Relaxed structures from a DFT study of Mg on Hf's site in HfZrO4 (Pc)

They can include metastable forms and reference structures, such as a clean host or a free molecule. Learned potentials proposed many of the starting structures, and made any amorphous part.

A periodic cell (Hf23MgO96Zr24, charge -2), relaxed in HSE06:
144
Lattice="-5.2731 -10.1022 5.0861 -5.25 5.0511 -10.1482 5.2808 -5.0511 -10.1641" pbc="T T T"
Zr -0.137 -1.183 -17.759
O -1.336 -4.816 -16.511
O -1.395 0.193 -16.484
O -0.688 -2.169 -15.93
Hf 0.157 -3.91 -15.237
Hf -2.428 -1.178 -15.215
Mg -2.4 -6.304 -15.117
O -3.853 -5.236 -13.975
O -3.808 -0.165 -13.957
O -1.176 0.183 -13.951
O -1.17 -4.85 -13.924
O -4.558 -7.937 -13.386
O -4.535 -2.859 -13.421
O 0.716 -2.868 -13.417
O -1.92 -2.178 -13.411
O -1.887 -7.253 -13.3
Zr -2.766 -8.903 -12.672
Zr -5.383 -6.212 -12.711
Zr -0.171 -6.236 -12.696
Zr -2.773 -3.922 -12.737
Zr 2.482 -3.868 -12.693
Zr -0.149 -1.201 -12.685
Zr -2.772 1.188 -12.676
O -4.04 -10.287 -11.397
O -1.397 -9.924 -11.408
O -4.022 -5.241 -11.411
O 1.231 -5.233 -11.415
O -1.402 -4.861 -11.396
O 3.862 -4.868 -11.421
O -4.041 -0.185 -11.41
O -1.418 0.176 -11.405
O -5.965 -7.236 -10.866
O -3.333 -2.863 -10.88
O 1.915 -2.856 -10.885
O -5.97 -2.197 -10.891
O -0.702 -2.188 -10.861
O -3.342 2.188 -10.871
O -3.331 -7.922 -10.832
O -0.686 -7.228 -10.827
Hf 0.187 -3.883 -10.153
Hf -2.451 -11.287 -10.144
Hf -5.079 -8.918 -10.141
Hf 0.203 -8.92 -10.139
Hf -2.432 -6.231 -10.143
Hf 2.828 -6.23 -10.143
Hf -5.061 -3.866 -10.142
Hf -2.455 -1.191 -10.144
Hf -5.08 1.168 -10.134
O -3.82 -10.281 -8.873
O -1.185 -9.918 -8.879
O -3.806 -5.229 -8.88
O 1.453 -5.215 -8.886
O -6.423 -4.888 -8.885
O -1.178 -4.874 -8.873
O 4.077 -4.874 -8.884
O -3.812 -0.165 -8.882
O -6.456 0.163 -8.893
O -1.185 0.176 -8.879
O 0.721 -7.901 -8.365
O -4.536 -2.861 -8.351
O -7.182 -2.195 -8.381
O -1.936 -12.287 -8.347
O -4.564 -7.921 -8.329
O -7.189 -7.236 -8.336
O -1.929 -7.226 -8.322
O 3.346 -7.238 -8.339
O 0.717 -2.863 -8.346
O -1.913 -2.18 -8.336
O -4.553 2.186 -8.34
Zr -0.144 -11.269 -7.594
Zr 2.5 -8.959 -7.567
Zr -2.789 -8.917 -7.603
Zr -5.417 -6.228 -7.601
Zr -0.139 -6.246 -7.603
Zr -2.783 -3.863 -7.604
Zr 2.494 -3.857 -7.611
Zr -5.458 -1.192 -7.551
Zr -0.143 -1.18 -7.608
Zr -2.787 1.181 -7.598
Zr -8.062 -3.802 -7.524
O 1.13 -10.176 -6.422
O -4.065 -10.279 -6.327
O -1.46 -9.926 -6.332
O -9.316 -5.258 -6.308
O -4.048 -5.227 -6.335
O 1.223 -5.22 -6.339
O -6.685 -4.896 -6.33
O -1.408 -4.862 -6.332
O -4.017 -0.201 -6.328
O -1.398 0.186 -6.334
O -0.735 -12.284 -5.792
O -3.359 -7.903 -5.791
O 1.92 -7.883 -5.793
O -5.991 -7.256 -5.795
O -0.718 -7.244 -5.802
O -8.654 -2.862 -5.808
O -3.325 -2.866 -5.788
O 1.924 -2.845 -5.798
O -5.976 -2.241 -5.845
O -0.706 -2.187 -5.8
O -3.356 2.189 -5.8
Hf 0.213 -13.945 -5.069
Hf -2.466 -11.28 -5.069
Hf -5.096 -8.925 -5.064
Hf 0.192 -8.945 -5.074
Hf -7.726 -6.228 -5.056
Hf -2.449 -6.224 -5.074
Hf -5.098 -3.852 -5.072
Hf 0.188 -3.866 -5.073
Hf -2.45 -1.172 -5.07
O -3.837 -10.279 -3.796
O -1.22 -9.909 -3.813
O -9.09 -5.231 -3.788
O -3.818 -5.237 -3.801
O -6.454 -4.88 -3.802
O -1.187 -4.873 -3.812
O -3.828 -0.177 -3.807
O -1.192 0.178 -3.807
O -1.927 -12.275 -3.266
O -4.564 -7.92 -3.264
O -7.192 -7.238 -3.256
O -1.929 -7.228 -3.27
O -4.548 -2.866 -3.276
O 0.705 -2.863 -3.267
O -1.921 -2.18 -3.268
Zr -2.786 -8.914 -2.532
Zr -5.421 -6.231 -2.523
Zr -0.149 -6.241 -2.538
Zr -2.791 -3.861 -2.537
Zr -0.151 -1.174 -2.525
O -1.406 -9.91 -1.266
O -4.048 -5.227 -1.265
O -1.415 -4.866 -1.27
O -4.039 -10.282 -1.248
O -3.36 -7.899 -0.737
O -5.991 -7.247 -0.716
O -3.347 -2.856 -0.73
O -0.722 -2.198 -0.718
Hf -2.443 -11.259 0.019
Hf -5.079 -8.92 0.022
Hf -2.453 -6.22 -0.004
O -3.824 -10.259 1.292
O -3.823 -5.229 1.253
O -4.581 -7.903 1.802
